Relaxed structures: BaZnTiSe4

The outermost plane of Se on both faces of a (100) film of BaZnTiSe4 was replaced by S or Te. The film has 21 atoms in its cell. They relaxed, at the in-plane lattice that an earlier step gave it.

A (100) film of BaZnTiSe4, about 12 Å thick (on the ordered crystal's own axes), relaxed in PBEsol:
21
Lattice="8.1451 0 0 0 5.9723 0 0 0 23.8392" pbc="T T F"
Se 6.709 1.414 6.523
Se 1.436 4.559 6.523
Ti 0 0 7.786
Zn 0 2.986 7.78
Ba 4.073 0 7.963
Se 1.339 1.446 9.157
Se 6.806 4.526 9.157
Se 5.425 1.444 10.581
Se 2.72 4.529 10.581
Ba 0 0 11.92
Ti 4.073 0 11.92
Zn 4.073 2.986 11.92
Se 2.72 1.444 13.258
Se 5.425 4.529 13.258
Se 6.806 1.446 14.682
Se 1.339 4.526 14.682
Ba 4.073 0 15.877
Ti 0 0 16.053
Zn 0 2.986 16.059
Se 1.436 1.414 17.316
Se 6.709 4.559 17.316

A (100) film of BaZnTiSe4, about 12 Å thick (on the ordered crystal's own axes), with S for the outermost Se, relaxed in PBEsol:
21
Lattice="8.1451 0 0 0 5.9723 0 0 0 23.7935" pbc="T T F"
S 6.773 1.39 6.673
S 1.372 4.583 6.673
Ti 0 0 7.797
Zn 0 2.986 7.764
Ba 4.073 0 7.93
Se 1.36 1.457 9.149
Se 6.785 4.516 9.149
Se 5.421 1.443 10.554
Se 2.724 4.529 10.554
Ba 0 0 11.897
Ti 4.073 0 11.897
Zn 4.073 2.986 11.897
Se 2.724 1.443 13.239
Se 5.421 4.529 13.239
Se 6.785 1.457 14.645
Se 1.36 4.516 14.645
Ba 4.073 0 15.864
Ti 0 0 15.996
Zn 0 2.986 16.029
S 1.372 1.39 17.121
S 6.773 4.583 17.121

A (100) film of BaZnTiSe4, about 12 Å thick (on the ordered crystal's own axes), with Te for the outermost Se, relaxed in PBEsol:
21
Lattice="8.1451 0 0 0 5.9723 0 0 0 23.7935" pbc="T T F"
Te 6.624 1.464 6.191
Te 1.521 4.509 6.191
Ti 0 0 7.698
Zn 0 2.986 7.706
Ba 4.073 0 7.968
Se 1.305 1.436 9.097
Se 6.84 4.537 9.097
Se 5.432 1.444 10.566
Se 2.713 4.528 10.566
Ba 0 0 11.897
Ti 4.073 0 11.897
Zn 4.073 2.986 11.897
Se 2.713 1.444 13.228
Se 5.432 4.528 13.228
Se 6.84 1.436 14.697
Se 1.305 4.537 14.697
Ba 4.073 0 15.826
Ti 0 0 16.095
Zn 0 2.986 16.087
Te 1.521 1.464 17.603
Te 6.624 4.509 17.603
